Relaxed structures: MgNb2S4

In MgNb2S4, every Nb atom was replaced by V or Ta. Each began in the structure of MgNb2S4, and the atoms and the lattice relaxed within its symmetry.

MgNb2S4 (Pnnm), relaxed in HSE06 (VASP):
{"group": "Pnnm", "cell": {"a": 5.751, "b": 12.887, "c": 3.354}, "sites": [["Mg", "2a", 0, 0, 0], ["Nb", "4g", 0.0088, 0.2515, 0], ["S", "4g", 0.1733, 0.3705, 0.5], ["S", "4g", 0.1756, 0.1282, 0.5]]}

MgNb2S4 (Pnnm), relaxed in PBEsol (VASP):
{"group": "Pnnm", "cell": {"a": 5.735, "b": 12.846, "c": 3.344}, "sites": [["Mg", "2a", 0, 0, 0], ["Nb", "4g", 0.008, 0.2513, 0], ["S", "4g", 0.1712, 0.3715, 0.5], ["S", "4g", 0.1759, 0.1279, 0.5]]}

MgNb2S4 (Pnnm), relaxed in SOGGA (VASP):
{"group": "Pnnm", "cell": {"a": 5.708, "b": 12.824, "c": 3.327}, "sites": [["Mg", "2a", 0, 0, 0], ["Nb", "4g", 0.008, 0.251, 0], ["S", "4g", 0.1704, 0.3716, 0.5], ["S", "4g", 0.1766, 0.1278, 0.5]]}

MgV2S4 (Pnnm), relaxed in PBEsol (VASP):
{"group": "Pnnm", "cell": {"a": 5.495, "b": 12.697, "c": 3.216}, "sites": [["Mg", "2a", 0, 0, 0], ["S", "4g", 0.1702, 0.3644, 0.5], ["S", "4g", 0.1747, 0.1354, 0.5], ["V", "4g", 0.0071, 0.251, 0]]}

MgV2S4 (Pnnm), relaxed in r2SCAN (VASP):
{"group": "Pnnm", "cell": {"a": 5.573, "b": 12.665, "c": 3.264}, "sites": [["Mg", "2a", 0, 0, 0], ["S", "4g", 0.1716, 0.3648, 0.5], ["S", "4g", 0.1736, 0.1341, 0.5], ["V", "4g", 0.007, 0.2514, 0]]}

MgV2S4 (Pnnm), relaxed in SOGGA (VASP):
{"group": "Pnnm", "cell": {"a": 5.465, "b": 12.686, "c": 3.197}, "sites": [["Mg", "2a", 0, 0, 0], ["S", "4g", 0.1695, 0.3645, 0.5], ["S", "4g", 0.1751, 0.1355, 0.5], ["V", "4g", 0.0069, 0.2508, 0]]}

MgTa2S4 (Pnnm), relaxed in PBEsol (VASP):
{"group": "Pnnm", "cell": {"a": 5.712, "b": 12.899, "c": 3.33}, "sites": [["Mg", "2a", 0, 0, 0], ["S", "4g", 0.1713, 0.3714, 0.5], ["S", "4g", 0.1767, 0.128, 0.5], ["Ta", "4g", 0.0085, 0.2513, 0]]}

MgTa2S4 (Pnnm), relaxed in SOGGA (VASP):
{"group": "Pnnm", "cell": {"a": 5.688, "b": 12.879, "c": 3.314}, "sites": [["Mg", "2a", 0, 0, 0], ["S", "4g", 0.1706, 0.3716, 0.5], ["S", "4g", 0.1773, 0.1279, 0.5], ["Ta", "4g", 0.0085, 0.251, 0]]}

MgV2S4 (Pnnm), held on the lattice of MgNb2S4, relaxed in HSE06 (VASP):
{"group": "Pnnm", "cell": {"a": 5.75, "b": 12.887, "c": 3.354}, "sites": [["Mg", "2a", 0, 0, 0], ["S", "4g", 0.1762, 0.1372, 0.5], ["S", "4g", 0.1825, 0.3601, 0.5], ["V", "4g", 0.0133, 0.2521, 0]]}

MgV2S4 (Pnnm), held on the lattice of MgNb2S4, relaxed in PBEsol (VASP):
{"group": "Pnnm", "cell": {"a": 5.735, "b": 12.846, "c": 3.344}, "sites": [["Mg", "2a", 0, 0, 0], ["S", "4g", 0.1751, 0.1374, 0.5], ["S", "4g", 0.1793, 0.3613, 0.5], ["V", "4g", 0.0115, 0.252, 0]]}

MgV2S4 (Pnnm), held on the lattice of MgNb2S4, relaxed in r2SCAN (VASP):
{"group": "Pnnm", "cell": {"a": 5.799, "b": 12.867, "c": 3.383}, "sites": [["Mg", "2a", 0, 0, 0], ["S", "4g", 0.174, 0.1358, 0.5], ["S", "4g", 0.1801, 0.3615, 0.5], ["V", "4g", 0.0112, 0.2522, 0]]}

MgV2S4 (Pnnm), held on the lattice of MgNb2S4, relaxed in SOGGA (VASP):
{"group": "Pnnm", "cell": {"a": 5.708, "b": 12.824, "c": 3.327}, "sites": [["Mg", "2a", 0, 0, 0], ["S", "4g", 0.1755, 0.1375, 0.5], ["S", "4g", 0.1787, 0.3613, 0.5], ["V", "4g", 0.0115, 0.2518, 0]]}
